Relaxed structures from a DFT study of Pd on S's site in free-standing monolayer 1T-SnS2

They can include metastable forms and reference structures, such as a clean host or a free molecule. Learned potentials proposed many of the starting structures, and made any amorphous part.

A slab (PdS71Sn36, charge +2), relaxed in r2SCAN+rVV10:
108
Lattice="21.931 0 0 -10.9655 18.9928 0 0 0 19" pbc="T T F"
S 10.966 16.719 7.847
S 0 4.286 7.852
S 3.708 4.264 7.912
S 18.223 4.265 7.91
S 1.772 1.071 7.956
S 5.475 1.062 8.02
S 16.456 1.063 8.02
S 20.16 1.07 7.955
S 7.322 4.225 8.033
S 14.608 4.225 8.032
S -1.857 7.415 7.998
S 1.857 7.415 7.998
S 5.516 7.41 8.009
S 9.146 7.386 8.048
S 12.784 7.386 8.047
S 16.414 7.41 8.008
S 10.965 10.534 8.044
S 0 10.57 8.044
S 9.124 13.673 8.017
S 12.806 13.673 8.017
S -7.318 16.884 8.016
S 7.317 16.885 8.016
S 9.136 1.06 8.065
S 12.795 1.059 8.065
S 10.965 4.222 8.058
S 7.312 10.547 8.052
S 14.618 10.547 8.052
S -3.666 10.566 8.056
S 3.665 10.567 8.056
S -5.488 13.721 8.061
S -1.831 13.73 8.07
S 1.83 13.73 8.07
S 5.487 13.72 8.061
S -3.66 16.891 8.062
S 0 16.891 8.075
S 3.659 16.891 8.062
Sn 1.897 3.244 9.221
Sn 20.033 3.245 9.22
Sn 10.966 18.749 9.173
Sn 0 6.414 9.403
Sn 3.711 6.378 9.427
Sn 18.219 6.379 9.424
Sn 12.819 15.763 9.45
Sn 7.318 -0.002 9.524
Sn 10.965 0.001 9.541
Sn 14.612 -0.002 9.524
Sn 5.513 3.167 9.476
Sn 9.146 3.166 9.525
Sn 12.784 3.166 9.525
Sn 16.416 3.168 9.475
Sn 7.33 6.336 9.503
Sn 10.965 6.331 9.525
Sn 14.6 6.336 9.502
Sn -5.493 9.511 9.518
Sn -1.833 9.537 9.508
Sn 1.832 9.537 9.508
Sn 5.492 9.511 9.519
Sn 9.14 9.49 9.523
Sn 12.79 9.491 9.521
Sn 7.303 12.644 9.522
Sn 10.965 12.634 9.496
Sn 14.627 12.645 9.522
Sn -3.655 12.677 9.535
Sn 0 12.681 9.533
Sn 3.654 12.677 9.535
Sn -5.473 15.825 9.519
Sn -1.825 15.834 9.543
Sn 1.824 15.834 9.542
Sn 5.472 15.825 9.519
Sn 9.111 15.764 9.45
Sn -7.29 18.985 9.473
Sn 7.29 18.984 9.473
S -9.225 18.005 10.846
S 9.224 18.004 10.845
S 3.545 2.14 10.861
S 18.388 2.14 10.859
S -1.728 5.218 10.897
S 1.726 5.22 10.898
S 5.443 5.266 10.933
S 16.489 5.266 10.932
S 0 8.448 10.944
S 10.965 14.801 10.92
S 7.276 2.115 10.981
S 10.965 2.114 11.002
S 14.655 2.115 10.981
S 9.126 5.272 10.989
S 12.805 5.272 10.988
S -3.635 8.407 10.962
S 3.635 8.408 10.963
S 7.299 8.431 10.983
S 10.966 8.438 10.992
S 14.632 8.431 10.982
S -5.481 11.605 10.999
S -1.83 11.612 10.997
S 1.829 11.613 10.997
S 5.48 11.606 11
S 9.142 11.613 10.983
S 12.789 11.612 10.983
S -7.329 14.793 10.974
S -3.666 14.785 11.004
S 0 14.779 11.011
S 3.666 14.785 11.003
S 7.328 14.793 10.974
S -1.839 17.947 11.006
S 1.838 17.947 11.006
S -5.517 17.955 10.976
S 5.517 17.955 10.975
Pd 0.002 3.443 11.153

A slab (PdS71Sn36, charge +2), relaxed in r2SCAN+rVV10:
108
Lattice="21.931 0 0 -10.9655 18.9928 0 0 0 19" pbc="T T F"
S 3.777 4.29 7.922
S 18.153 4.29 7.921
S 10.966 16.738 7.92
S 1.821 1.058 7.981
S 20.111 1.058 7.98
S 0 4.211 7.983
S 5.493 1.059 8.073
S 9.141 1.054 8.127
S 12.789 1.054 8.127
S 16.438 1.059 8.072
S 7.347 4.229 8.084
S 10.965 4.222 8.119
S 14.583 4.229 8.084
S -1.837 7.39 8.075
S 1.837 7.391 8.075
S 5.509 7.412 8.085
S 9.148 7.391 8.112
S 12.782 7.391 8.112
S 16.421 7.412 8.085
S 7.313 10.548 8.12
S 10.965 10.537 8.112
S 14.618 10.548 8.12
S -3.658 10.552 8.128
S 0 10.55 8.125
S 3.658 10.552 8.128
S -5.482 13.711 8.128
S -1.828 13.715 8.141
S 1.827 13.715 8.14
S 5.481 13.711 8.127
S 9.127 13.678 8.084
S 12.803 13.678 8.085
S -7.311 16.869 8.074
S -3.655 16.88 8.124
S 0 16.88 8.14
S 3.654 16.88 8.124
S 7.31 16.868 8.072
Sn 2.016 3.272 9.242
Sn 19.915 3.272 9.239
Sn 10.966 18.773 9.237
Sn 5.548 3.17 9.516
Sn 16.382 3.17 9.515
Sn 0 6.36 9.516
Sn 3.693 6.383 9.517
Sn 18.238 6.383 9.517
Sn 9.11 15.766 9.515
Sn 12.82 15.765 9.517
Sn -7.284 18.976 9.514
Sn 7.284 18.975 9.512
Sn 9.155 3.165 9.587
Sn 12.776 3.165 9.587
Sn 7.331 6.341 9.565
Sn 10.965 6.333 9.59
Sn 14.6 6.341 9.565
Sn -1.829 9.512 9.585
Sn 1.828 9.512 9.585
Sn 5.492 9.509 9.588
Sn 9.141 9.493 9.591
Sn 12.79 9.493 9.591
Sn 16.438 9.509 9.588
Sn 7.303 12.645 9.588
Sn 10.965 12.636 9.565
Sn 14.628 12.644 9.588
Sn -3.651 12.663 9.605
Sn 0 12.666 9.609
Sn 3.65 12.663 9.604
Sn -5.468 15.816 9.584
Sn -1.823 15.823 9.609
Sn 1.822 15.823 9.608
Sn 5.467 15.816 9.583
Sn -3.64 18.983 9.583
Sn 0 18.986 9.603
Sn 3.639 18.983 9.583
Pd 0 2.106 10.523
S 3.558 2.133 10.91
S 18.374 2.132 10.908
S -1.8 5.177 10.91
S 1.8 5.178 10.911
S -9.209 18.009 10.909
S 9.208 18.009 10.907
S 7.282 2.111 11.039
S 14.649 2.111 11.039
S 5.45 5.255 10.987
S 16.48 5.255 10.987
S -3.644 8.414 11.041
S 0 8.403 11.031
S 3.643 8.414 11.04
S -7.327 14.794 11.04
S 7.327 14.794 11.039
S 10.965 14.808 10.987
S -5.515 17.954 11.03
S 5.515 17.955 11.028
S 10.965 2.109 11.067
S 9.127 5.272 11.051
S 12.804 5.272 11.05
S 7.303 8.431 11.051
S 10.965 8.439 11.059
S 14.628 8.43 11.051
S -5.483 11.605 11.068
S -1.827 11.595 11.071
S 1.826 11.596 11.071
S 5.483 11.605 11.068
S 9.141 11.616 11.051
S 12.789 11.616 11.051
S -3.663 14.777 11.07
S 0 14.771 11.08
S 3.663 14.777 11.07
S -1.837 17.94 11.07
S 1.837 17.94 11.07

A slab (PdS71Sn36, charge +2, net moment 2 μB), relaxed in r2SCAN+rVV10:
108
Lattice="21.931 0 0 -10.9655 18.9928 0 0 0 19" pbc="T T F"
S 0 4.317 7.817
S 10.966 16.729 7.786
S 1.785 1.062 7.865
S 20.144 1.06 7.862
S 3.646 4.242 7.909
S 18.284 4.243 7.909
S 5.526 7.413 7.921
S 16.405 7.413 7.922
S 9.126 13.675 7.945
S 12.805 13.675 7.946
S -7.315 16.883 7.943
S 7.315 16.882 7.943
S 5.47 1.067 7.959
S 9.133 1.063 7.998
S 12.798 1.063 7.999
S 16.461 1.067 7.959
S 7.304 4.224 7.979
S 10.966 4.222 8
S 14.627 4.224 7.98
S -1.838 7.398 7.959
S 1.837 7.397 7.959
S 9.147 7.382 7.98
S 12.785 7.382 7.98
S 7.311 10.547 7.978
S 10.966 10.533 7.971
S 14.62 10.547 7.978
S -3.659 10.56 7.988
S 0 10.565 7.978
S 3.659 10.56 7.988
S -5.486 13.718 7.987
S -1.829 13.729 7.995
S 1.829 13.729 7.994
S 5.486 13.718 7.986
S -3.659 16.893 7.988
S 0 16.895 8.001
S 3.659 16.894 7.988
Sn 10.965 18.778 9.103
Sn -1.827 3.186 9.241
Sn 1.827 3.188 9.245
Sn 3.729 6.387 9.316
Sn 18.202 6.388 9.318
Sn 5.493 3.16 9.428
Sn 16.438 3.16 9.429
Sn 7.33 6.335 9.436
Sn 14.601 6.335 9.437
Sn -0.001 6.396 9.399
Sn -5.493 9.516 9.445
Sn 5.492 9.516 9.445
Sn 9.141 9.492 9.448
Sn 12.79 9.492 9.449
Sn 7.306 12.65 9.448
Sn 10.966 12.638 9.424
Sn 14.625 12.65 9.449
Sn -5.476 15.828 9.444
Sn 5.476 15.828 9.443
Sn 9.117 15.772 9.378
Sn 12.814 15.772 9.379
Sn -7.303 18.984 9.402
Sn 7.303 18.984 9.402
Sn 7.313 -0.001 9.455
Sn 10.966 0.002 9.471
Sn 14.618 -0.001 9.456
Sn 9.141 3.163 9.464
Sn 12.79 3.163 9.465
Sn 10.966 6.33 9.461
Sn -1.829 9.539 9.451
Sn 1.829 9.538 9.451
Sn -3.655 12.68 9.461
Sn 0 12.684 9.46
Sn 3.655 12.68 9.46
Sn -1.825 15.837 9.466
Sn 1.826 15.837 9.466
S 3.562 2.127 10.83
S 18.372 2.127 10.829
S -9.23 18.001 10.776
S 9.23 18.001 10.776
S 7.277 2.114 10.92
S 10.966 2.113 10.937
S 14.654 2.114 10.921
S -1.687 5.225 10.949
S 1.685 5.221 10.949
S 5.411 5.28 10.866
S 9.12 5.273 10.926
S 12.811 5.273 10.927
S 16.519 5.28 10.868
S -3.636 8.393 10.886
S 3.636 8.391 10.885
S 7.296 8.431 10.908
S 10.965 8.439 10.922
S 14.635 8.431 10.909
S 0 8.465 10.895
S -5.48 11.605 10.927
S -1.831 11.619 10.929
S 1.831 11.619 10.928
S 5.48 11.605 10.926
S 9.141 11.609 10.909
S 12.79 11.609 10.91
S -7.328 14.792 10.9
S -3.666 14.787 10.928
S 0 14.782 10.934
S 3.666 14.787 10.927
S 7.328 14.792 10.899
S 10.966 14.796 10.85
S -1.839 17.947 10.934
S 1.839 17.947 10.934
S -5.519 17.954 10.902
S 5.52 17.954 10.902
Pd -0.006 3.471 11.214

A slab (PdS71Sn36), relaxed in r2SCAN+rVV10:
108
Lattice="21.931 0 0 -10.9655 18.9928 0 0 0 19" pbc="T T F"
S 1.867 1.033 7.961
S 20.064 1.033 7.962
S -0.001 4.266 7.962
S 5.493 1.057 8.086
S 9.14 1.057 8.106
S 12.792 1.057 8.106
S 16.439 1.058 8.087
S 3.65 4.218 8.075
S 7.307 4.221 8.103
S 10.966 4.221 8.109
S 14.624 4.221 8.104
S 18.282 4.217 8.077
S -1.834 7.394 8.087
S 1.834 7.394 8.086
S 5.481 7.384 8.103
S 9.138 7.386 8.108
S 12.794 7.386 8.108
S 16.45 7.383 8.104
S -3.656 10.553 8.106
S 0 10.555 8.101
S 3.657 10.553 8.106
S 7.31 10.552 8.108
S 10.966 10.553 8.108
S 14.621 10.552 8.109
S -5.483 13.716 8.106
S -1.828 13.717 8.106
S 1.828 13.717 8.106
S 5.483 13.716 8.106
S 9.14 13.72 8.103
S 12.791 13.72 8.103
S -7.307 16.874 8.086
S -3.652 16.881 8.1
S 0 16.884 8.106
S 3.652 16.881 8.101
S 7.307 16.874 8.086
S 10.966 16.89 8.076
Sn 0 0.048 9.444
Sn -1.786 3.142 9.447
Sn 1.787 3.143 9.443
Sn 3.644 0.007 9.526
Sn 18.287 0.007 9.527
Sn 0 6.319 9.527
Sn 7.307 -0.001 9.565
Sn 10.966 0 9.573
Sn 14.624 -0.001 9.566
Sn 5.473 3.161 9.558
Sn 9.135 3.165 9.572
Sn 12.796 3.165 9.572
Sn 16.458 3.161 9.559
Sn -3.646 6.325 9.559
Sn 3.647 6.326 9.558
Sn 7.307 6.329 9.57
Sn 10.966 6.331 9.572
Sn 14.625 6.329 9.571
Sn -5.48 9.495 9.572
Sn -1.825 9.494 9.566
Sn 1.825 9.494 9.566
Sn 5.48 9.495 9.572
Sn 9.138 9.497 9.572
Sn 12.794 9.497 9.572
Sn -7.311 12.665 9.572
Sn -3.655 12.662 9.573
Sn 0 12.662 9.571
Sn 3.655 12.662 9.573
Sn 7.311 12.666 9.572
Sn 10.966 12.667 9.57
Sn -9.139 15.838 9.558
Sn -5.483 15.832 9.565
Sn -1.828 15.828 9.57
Sn 1.828 15.828 9.571
Sn 5.484 15.831 9.565
Sn 9.139 15.838 9.558
Pd 0.003 2.11 11.038
S 3.615 2.106 10.991
S 7.3 2.111 11.031
S 10.966 2.111 11.039
S 14.631 2.111 11.032
S 18.316 2.106 10.993
S -1.803 5.244 10.993
S 1.804 5.243 10.992
S 5.469 5.268 11.026
S 9.135 5.275 11.037
S 12.797 5.275 11.037
S 16.462 5.268 11.027
S -3.65 8.433 11.032
S 0 8.425 11.017
S 3.65 8.433 11.032
S 7.308 8.439 11.037
S 10.966 8.442 11.038
S 14.623 8.439 11.037
S -5.483 11.607 11.039
S -1.827 11.604 11.035
S 1.827 11.604 11.035
S 5.483 11.607 11.039
S 9.139 11.611 11.037
S 12.792 11.611 11.037
S -7.315 14.782 11.031
S -3.658 14.775 11.035
S 0 14.773 11.036
S 3.658 14.775 11.035
S 7.316 14.782 11.032
S 10.966 14.789 11.026
S -5.497 17.947 11.016
S -1.831 17.939 11.035
S 1.831 17.939 11.035
S 5.497 17.946 11.017
S -9.154 17.975 10.991
S 9.154 17.975 10.992

A slab (PdS71Sn36, charge +1, net moment 1 μB), relaxed in r2SCAN+rVV10:
108
Lattice="21.931 0 0 -10.9655 18.9928 0 0 0 19" pbc="T T F"
S 1.859 1.038 7.935
S 20.073 1.038 7.937
S 0 4.256 7.937
S 3.698 4.246 8.007
S 18.234 4.245 8.009
S 10.966 16.833 8.008
S 5.495 1.059 8.08
S 9.141 1.057 8.122
S 12.791 1.057 8.123
S 16.437 1.06 8.082
S 7.321 4.225 8.099
S 10.966 4.222 8.118
S 14.611 4.225 8.099
S -1.836 7.395 8.081
S 1.837 7.395 8.08
S 5.492 7.394 8.098
S 9.142 7.389 8.114
S 12.79 7.389 8.114
S 16.441 7.394 8.099
S 10.966 10.548 8.114
S -3.657 10.554 8.123
S 0 10.554 8.118
S 3.658 10.554 8.122
S 7.311 10.552 8.119
S 14.621 10.552 8.119
S -5.482 13.715 8.123
S -1.828 13.717 8.131
S 1.828 13.717 8.131
S 5.483 13.715 8.123
S 9.136 13.707 8.1
S 12.796 13.706 8.1
S -7.308 16.871 8.081
S -3.653 16.882 8.118
S 0 16.883 8.131
S 3.654 16.882 8.118
S 7.308 16.871 8.081
Sn 1.87 3.191 9.325
Sn 20.062 3.19 9.328
Sn 10.966 18.945 9.324
Sn 5.5 3.166 9.54
Sn 16.431 3.166 9.541
Sn -3.663 6.346 9.541
Sn 0.001 6.342 9.514
Sn 3.665 6.347 9.54
Sn -9.129 15.812 9.541
Sn 9.129 15.813 9.542
Sn -7.302 18.989 9.513
Sn 7.302 18.988 9.515
Sn 10.966 -0.001 9.595
Sn 9.142 3.166 9.583
Sn 12.789 3.166 9.584
Sn 7.316 6.335 9.571
Sn 10.966 6.333 9.584
Sn 14.616 6.335 9.571
Sn -5.485 9.5 9.584
Sn -1.826 9.503 9.579
Sn 1.827 9.503 9.579
Sn 5.485 9.501 9.583
Sn 9.139 9.496 9.584
Sn 12.793 9.496 9.584
Sn -7.308 12.659 9.584
Sn -3.653 12.663 9.595
Sn 0 12.665 9.597
Sn 3.654 12.663 9.595
Sn 7.309 12.659 9.584
Sn 10.966 12.656 9.572
Sn -5.476 15.826 9.579
Sn -1.825 15.827 9.597
Sn 1.826 15.827 9.597
Sn 5.477 15.826 9.579
Sn -3.65 18.989 9.579
Sn 3.651 18.989 9.58
Pd 0.003 2.109 10.869
S 3.57 2.116 10.945
S 18.361 2.116 10.947
S -1.789 5.201 10.946
S 1.79 5.2 10.945
S -9.185 18.01 10.945
S 9.186 18.009 10.945
S 7.284 2.113 11.038
S 14.647 2.113 11.039
S 5.456 5.26 11.011
S 9.13 5.274 11.047
S 12.802 5.274 11.047
S 16.476 5.26 11.012
S -3.643 8.418 11.039
S 0.001 8.411 11.025
S 3.644 8.418 11.038
S 7.305 8.435 11.047
S 14.627 8.435 11.047
S 9.141 11.615 11.047
S 12.791 11.616 11.047
S -7.325 14.795 11.039
S 7.325 14.794 11.04
S 10.966 14.804 11.012
S -5.509 17.954 11.024
S 5.51 17.954 11.025
S 10.966 2.113 11.057
S 10.966 8.442 11.051
S -5.484 11.606 11.058
S -1.826 11.599 11.059
S 1.827 11.599 11.058
S 5.484 11.606 11.057
S -3.662 14.778 11.059
S 0 14.773 11.065
S 3.662 14.777 11.059
S -1.835 17.942 11.058
S 1.835 17.942 11.059

A slab (PdS71Sn36, charge +2), relaxed in HSE06:
108
Lattice="21.9573 0 0 -10.9787 19.0156 0 0 0 19" pbc="T T F"
S 10.979 16.735 7.827
S 0 4.271 7.872
S 3.713 4.27 7.9
S 18.243 4.271 7.897
S 1.766 1.084 7.974
S 5.476 1.063 8.007
S 9.145 1.06 8.038
S 12.813 1.06 8.037
S 16.481 1.063 8.006
S 20.192 1.083 7.973
S 7.329 4.227 8.01
S 10.978 4.225 8.029
S 14.627 4.228 8.009
S -1.855 7.412 7.983
S 1.855 7.412 7.984
S 5.525 7.418 7.979
S 9.158 7.394 8.017
S 12.799 7.394 8.017
S 16.432 7.419 7.979
S 10.979 10.547 8.014
S -3.668 10.575 8.026
S 0 10.577 8.015
S 3.668 10.575 8.026
S 7.321 10.559 8.021
S 14.636 10.56 8.021
S -5.495 13.738 8.032
S -1.833 13.745 8.036
S 1.833 13.745 8.036
S 5.495 13.738 8.031
S 9.136 13.691 7.992
S 12.821 13.691 7.992
S -7.329 16.91 8.002
S -3.666 16.912 8.035
S 0 16.911 8.042
S 3.667 16.912 8.034
S 7.33 16.91 8.001
Sn 10.979 18.754 9.15
Sn 1.915 3.262 9.221
Sn 20.042 3.264 9.218
Sn 5.526 3.169 9.447
Sn 16.431 3.17 9.445
Sn 0 6.413 9.387
Sn 3.723 6.391 9.387
Sn 18.234 6.392 9.386
Sn 9.119 15.778 9.417
Sn 12.838 15.777 9.418
Sn 10.979 -0.001 9.494
Sn 9.159 3.168 9.482
Sn 12.798 3.169 9.482
Sn 7.342 6.344 9.46
Sn 10.979 6.337 9.48
Sn 14.615 6.344 9.46
Sn -1.834 9.546 9.465
Sn 1.834 9.546 9.465
Sn 5.5 9.523 9.472
Sn 9.152 9.501 9.476
Sn 12.805 9.501 9.476
Sn 16.457 9.523 9.472
Sn 10.979 12.647 9.454
Sn -3.658 12.69 9.485
Sn 0 12.695 9.483
Sn 3.658 12.69 9.486
Sn 7.312 12.658 9.477
Sn 14.645 12.658 9.477
Sn -5.478 15.842 9.479
Sn 5.479 15.843 9.478
Sn -1.826 15.851 9.493
Sn 1.826 15.851 9.493
Sn -7.299 19.007 9.453
Sn -3.65 19.012 9.484
Sn 3.651 19.012 9.484
Sn 7.3 19.008 9.452
S 3.566 2.143 10.827
S 18.394 2.143 10.825
S -9.234 18.011 10.806
S 9.234 18.011 10.805
S 7.293 2.115 10.929
S 10.979 2.114 10.942
S 14.665 2.115 10.928
S -1.74 5.232 10.862
S 1.738 5.233 10.864
S 5.452 5.278 10.879
S 9.139 5.278 10.929
S 12.819 5.278 10.929
S 16.505 5.278 10.878
S -3.644 8.421 10.903
S 3.644 8.42 10.904
S 7.31 8.442 10.921
S 10.979 8.448 10.93
S 14.647 8.442 10.921
S 0 8.46 10.893
S -5.486 11.618 10.937
S -1.831 11.627 10.934
S 1.831 11.627 10.934
S 5.486 11.618 10.937
S 9.152 11.623 10.923
S 12.805 11.623 10.923
S -7.332 14.803 10.919
S -3.667 14.799 10.941
S 0 14.794 10.945
S 3.667 14.799 10.941
S 7.333 14.804 10.919
S 10.979 14.813 10.867
S -5.518 17.971 10.926
S -1.838 17.964 10.945
S 1.839 17.964 10.945
S 5.519 17.971 10.925
Pd 0.002 3.472 11.173

A slab (PdS71Sn36, charge +2), relaxed in HSE06:
108
Lattice="21.9573 0 0 -10.9787 19.0156 0 0 0 19" pbc="T T F"
S 3.791 4.3 7.94
S 18.168 4.3 7.939
S 10.979 16.752 7.94
S 1.809 1.068 8.04
S 20.15 1.067 8.04
S 0.001 4.2 8.04
S 5.496 1.061 8.098
S 9.152 1.056 8.142
S 12.806 1.056 8.142
S 16.463 1.061 8.098
S 7.358 4.234 8.101
S 10.979 4.228 8.133
S 14.601 4.234 8.101
S -1.837 7.396 8.098
S 1.839 7.396 8.098
S 5.517 7.422 8.101
S 9.16 7.4 8.125
S 12.798 7.4 8.125
S 16.441 7.422 8.101
S -3.661 10.565 8.142
S 0.001 10.562 8.14
S 3.663 10.565 8.142
S 7.323 10.561 8.133
S 10.979 10.551 8.125
S 14.636 10.561 8.133
S -5.488 13.73 8.142
S 5.49 13.73 8.142
S 9.139 13.695 8.101
S 12.82 13.695 8.101
S -7.321 16.894 8.098
S -3.66 16.902 8.14
S 3.661 16.902 8.14
S 7.322 16.894 8.098
S -1.829 13.733 8.152
S 1.83 13.733 8.152
S 0.001 16.901 8.152
Sn 2.041 3.29 9.261
Sn 19.917 3.29 9.26
Sn 10.979 18.771 9.261
Sn 5.564 3.174 9.525
Sn 16.395 3.174 9.524
Sn 0.001 6.369 9.531
Sn 3.702 6.398 9.525
Sn 18.257 6.398 9.524
Sn 9.118 15.779 9.524
Sn 12.841 15.779 9.525
Sn -7.291 18.999 9.531
Sn 7.293 18.999 9.531
Sn 9.169 3.17 9.587
Sn 12.79 3.17 9.587
Sn 10.979 6.341 9.588
Sn 7.343 6.351 9.565
Sn 14.616 6.351 9.565
Sn -5.5 9.523 9.586
Sn -1.83 9.526 9.584
Sn 1.831 9.526 9.584
Sn 5.501 9.523 9.587
Sn 9.153 9.505 9.588
Sn 12.806 9.505 9.588
Sn 10.979 12.65 9.565
Sn -7.31 12.659 9.587
Sn -3.654 12.679 9.6
Sn 0.001 12.683 9.605
Sn 3.655 12.679 9.6
Sn 7.311 12.658 9.587
Sn -5.473 15.835 9.585
Sn -1.823 15.842 9.605
Sn 1.825 15.842 9.605
Sn 5.474 15.835 9.584
Sn -3.642 19.006 9.585
Sn 0.001 19.009 9.6
Sn 3.643 19.006 9.585
Pd 0 2.113 10.533
S 3.578 2.142 10.909
S 18.381 2.142 10.908
S -1.814 5.194 10.908
S 1.815 5.195 10.909
S -9.215 18.014 10.909
S 9.216 18.015 10.909
S 7.3 2.114 11.027
S 10.979 2.111 11.05
S 14.659 2.114 11.027
S 5.463 5.265 10.975
S 9.14 5.28 11.034
S 12.818 5.28 11.034
S 16.496 5.265 10.975
S -3.651 8.432 11.027
S 0.001 8.42 11.02
S 3.652 8.432 11.027
S 7.314 8.443 11.034
S 14.645 8.443 11.034
S 10.979 8.45 11.041
S -5.488 11.62 11.05
S 5.49 11.62 11.05
S 9.153 11.628 11.034
S 12.806 11.628 11.034
S -7.33 14.805 11.027
S 7.332 14.805 11.027
S 10.979 14.82 10.975
S -5.515 17.973 11.02
S 5.516 17.973 11.02
S -1.828 11.612 11.052
S 1.829 11.612 11.052
S -3.665 14.794 11.052
S 0.001 14.789 11.061
S 3.666 14.794 11.052
S -1.836 17.961 11.052
S 1.838 17.961 11.052

A slab (PdS71Sn36, charge +1, net moment 1 μB), relaxed in HSE06:
108
Lattice="21.9573 0 0 -10.9787 19.0156 0 0 0 19" pbc="T T F"
S 1.854 1.044 7.96
S 20.104 1.044 7.963
S 18.255 4.25 8.021
S -0.001 4.252 7.964
S 3.704 4.251 8.018
S 10.979 16.851 8.017
S 5.499 1.06 8.092
S 9.151 1.058 8.13
S 12.807 1.058 8.131
S 16.459 1.06 8.094
S 7.331 4.229 8.109
S 10.979 4.227 8.128
S 14.628 4.229 8.11
S -1.837 7.4 8.094
S 1.838 7.401 8.093
S 5.499 7.403 8.108
S 9.153 7.397 8.123
S 12.805 7.397 8.124
S 16.459 7.402 8.109
S -3.661 10.565 8.131
S 0 10.566 8.127
S 3.662 10.565 8.131
S 7.321 10.564 8.128
S 10.979 10.56 8.123
S 14.638 10.563 8.128
S -5.489 13.731 8.13
S -1.83 13.733 8.137
S 1.831 13.733 8.138
S 5.49 13.731 8.131
S 9.147 13.722 8.109
S 12.811 13.722 8.109
S -7.318 16.893 8.092
S -3.658 16.902 8.126
S 0 16.903 8.138
S 3.659 16.902 8.127
S 7.318 16.893 8.093
Sn 1.882 3.2 9.329
Sn 20.077 3.198 9.335
Sn 10.979 18.956 9.325
Sn 5.51 3.169 9.535
Sn 16.448 3.169 9.538
Sn 0 6.348 9.516
Sn -3.669 6.356 9.537
Sn 3.67 6.356 9.535
Sn -9.138 15.829 9.536
Sn 9.139 15.829 9.537
Sn -7.31 19.011 9.513
Sn 7.311 19.01 9.516
Sn 9.154 3.169 9.577
Sn 12.804 3.17 9.578
Sn 7.326 6.342 9.565
Sn 10.979 6.34 9.578
Sn 14.632 6.342 9.566
Sn -5.492 9.512 9.577
Sn -1.828 9.514 9.572
Sn 1.829 9.514 9.573
Sn 5.492 9.512 9.577
Sn 9.15 9.507 9.578
Sn 12.808 9.507 9.578
Sn -7.317 12.673 9.577
Sn -3.657 12.678 9.586
Sn 0 12.679 9.588
Sn 3.658 12.678 9.587
Sn 7.317 12.673 9.577
Sn 10.979 12.67 9.565
Sn -5.483 15.844 9.572
Sn -1.827 15.845 9.588
Sn 1.828 15.845 9.588
Sn 5.483 15.844 9.573
Sn -3.654 19.011 9.571
Sn 0 19.013 9.587
Sn 3.655 19.011 9.573
Pd 0.005 2.107 10.896
S 3.58 2.12 10.927
S 18.376 2.119 10.931
S -1.796 5.211 10.93
S 1.798 5.21 10.928
S -9.195 18.025 10.927
S 9.196 18.024 10.928
S 7.296 2.114 11.016
S 10.979 2.114 11.034
S 14.661 2.114 11.018
S 5.463 5.267 10.99
S 9.141 5.28 11.025
S 12.817 5.28 11.025
S 16.494 5.267 10.991
S -3.649 8.431 11.017
S 0 8.424 11.005
S 3.65 8.43 11.017
S 7.314 8.445 11.025
S 14.644 8.445 11.025
S 10.979 8.451 11.029
S -5.49 11.62 11.034
S -1.829 11.613 11.035
S 1.829 11.613 11.035
S 5.491 11.62 11.034
S 9.152 11.629 11.025
S 12.806 11.629 11.025
S -7.332 14.81 11.017
S -3.665 14.794 11.034
S 0 14.79 11.04
S 3.666 14.794 11.035
S 7.332 14.809 11.017
S 10.979 14.82 10.99
S -5.514 17.973 11.003
S -1.836 17.962 11.034
S 1.836 17.962 11.035
S 5.514 17.973 11.005
